Relaxed structures: P4/nmm ThOS(001) on Fm-3m CaS(100)

1 cell of ThOS(001) on 1 of CaS(100), with [010] along [011]; the film is strained by +1.3% and +1.3% in the plane and −1.2% along its normal. The learned potential PET-MAD placed the film on the substrate, for up to three pairs of terminations. DFT then relaxed up to 6 Å on each side of the interface, with the rest of the substrate held and the rest of the film rigid, and the same atoms of each slab alone.

The interface (7 Ca, 8 O, 15 S and 8 Th atoms), relaxed in r2SCAN+rVV10:
38
Lattice="4.0193 0 0 0 4.0193 0 0 0 57.6" pbc="T T F"
S 2.013 2.008 6.622
Ca 0.003 4.017 6.703
Ca 2.012 2.009 9.462
S 0.001 4.019 9.496
Ca 0 0 12.319
S 2.01 2.01 12.319
S 0 0 15.161
Ca 2.01 2.01 15.161
Ca 0 0 18.003
S 2.01 2.01 18.003
S 4.018 0.001 20.816
Ca 2.009 2.01 20.864
Ca 4.018 0.001 23.598
S 2.008 2.011 23.774
S 4.017 0.002 26.274
Th 2.007 2.012 27.243
O 2.007 0.003 28.579
O 4.016 2.012 28.579
Th 4.016 0.003 29.898
S 2.007 2.012 30.967
S 4.017 0.003 32.831
Th 2.007 2.012 33.907
O 2.007 0.002 35.234
O 4.016 2.012 35.238
Th 4.016 0.002 36.565
S 2.007 2.012 37.641
S 4.017 0.003 39.505
Th 2.007 2.012 40.581
O 2.007 0.002 41.908
O 4.016 2.012 41.912
Th 4.016 0.002 43.239
S 2.007 2.012 44.315
S 4.017 0.003 46.179
Th 2.006 2.013 47.251
O 2.009 0.003 48.567
O 4.018 2.012 48.569
Th 4.014 0.001 49.871
S 2 2.016 50.984

The strained slab of P4/nmm ThOS(001) alone (8 O, 8 S and 8 Th atoms), relaxed in r2SCAN+rVV10:
24
Lattice="4.0193 0 0 0 4.0193 0 0 0 38.4" pbc="T T F"
S 4.014 0.006 6.749
Th 2.002 2.013 7.882
O 2.004 0.005 9.208
O 4.014 2.014 9.208
Th 4.013 0.004 10.525
S 2.005 2.014 11.595
S 4.014 0.005 13.459
Th 2.005 2.014 14.535
O 2.005 0.004 15.862
O 4.014 2.014 15.866
Th 4.014 0.004 17.193
S 2.005 2.014 18.269
S 4.014 0.005 20.133
Th 2.005 2.014 21.208
O 2.005 0.004 22.536
O 4.014 2.014 22.54
Th 4.014 0.004 23.866
S 2.005 2.014 24.943
S 4.014 0.005 26.806
Th 2.004 2.015 27.879
O 2.007 0.005 29.195
O 4.016 2.014 29.197
Th 4.012 0.003 30.499
S 1.998 2.018 31.612
